Relaxed crystal structures

Ca2MnI6 (R-3), relaxed in r2SCAN+rVV10:
{"group": "R-3", "cell": {"a": 7.547, "c": 20.76}, "sites": [["Ca", "6c", 0, 0, 0.3322], ["Mn", "3a", 0, 0, 0], ["I", "18f", -0.0029, 0.3125, 0.9167]]}

Li3CaMnN3 (R-3), relaxed in r2SCAN+rVV10:
{"group": "R-3", "cell": {"a": 5.683, "c": 18.347}, "sites": [["Ca", "6c", 0, 0, 0.3373], ["Mn", "6c", 0, 0, 0.0636], ["N", "18f", 0.2965, -0.0057, 0.0868], ["Li", "18f", 0.2743, -0.0357, 0.204]]}

CaMn2N2 (P-3m1), relaxed in r2SCAN+rVV10:
{"group": "P-3m1", "cell": {"a": 3.505, "c": 5.866}, "sites": [["Ca", "1a", 0, 0, 0], ["Mn", "2d", "1/3", "2/3", 0.6208], ["N", "2d", "1/3", "2/3", 0.2706]]}

CaMnPH (P4/nmm), relaxed in r2SCAN+rVV10:
{"group": "P4/nmm", "origin": 2, "cell": {"a": 3.896, "c": 8.187}, "sites": [["Ca", "2c", 0.25, 0.25, 0.147], ["Mn", "2b", 0.75, 0.25, 0.5], ["P", "2c", 0.25, 0.25, 0.6738], ["H", "2a", 0.75, 0.25, 0]]}

SrCaMn4N4 (P-3m1), relaxed in r2SCAN+rVV10:
{"group": "P-3m1", "cell": {"a": 3.544, "c": 12.015}, "sites": [["Ca", "1a", 0, 0, 0], ["Sr", "1b", 0, 0, 0.5], ["Mn", "2d", "1/3", "2/3", 0.3022], ["Mn", "2d", "1/3", "2/3", 0.8165], ["N", "2d", "1/3", "2/3", 0.132], ["N", "2d", "1/3", "2/3", 0.6474]]}

CaMnNH (R-3m), relaxed in r2SCAN+rVV10:
{"group": "R-3m", "cell": {"a": 3.568, "c": 27.153}, "sites": [["Ca", "6c", 0, 0, 0.393], ["Mn", "6c", 0, 0, 0.1927], ["N", "6c", 0, 0, 0.1174], ["H", "6c", 0, 0, 0.306]]}

Ca2Mn2(CN2)N2 (R-3m), relaxed in r2SCAN+rVV10:
{"group": "R-3m", "cell": {"a": 3.545, "c": 32.624}, "sites": [["Ca", "6c", 0, 0, 0.4101], ["Mn", "6c", 0, 0, 0.1452], ["N", "6c", 0, 0, 0.2079], ["N", "6c", 0, 0, 0.0376], ["C", "3a", 0, 0, 0]]}

CaMnO3 (Pnma), relaxed in r2SCAN+rVV10:
{"group": "Pnma", "cell": {"a": 5.251, "b": 7.402, "c": 5.227}, "sites": [["Ca", "4c", 0.0367, 0.25, 0.9933], ["Mn", "4b", 0, 0, 0.5], ["O", "4c", 0.4898, 0.25, 0.0677], ["O", "8d", 0.2873, 0.0351, 0.712]]}
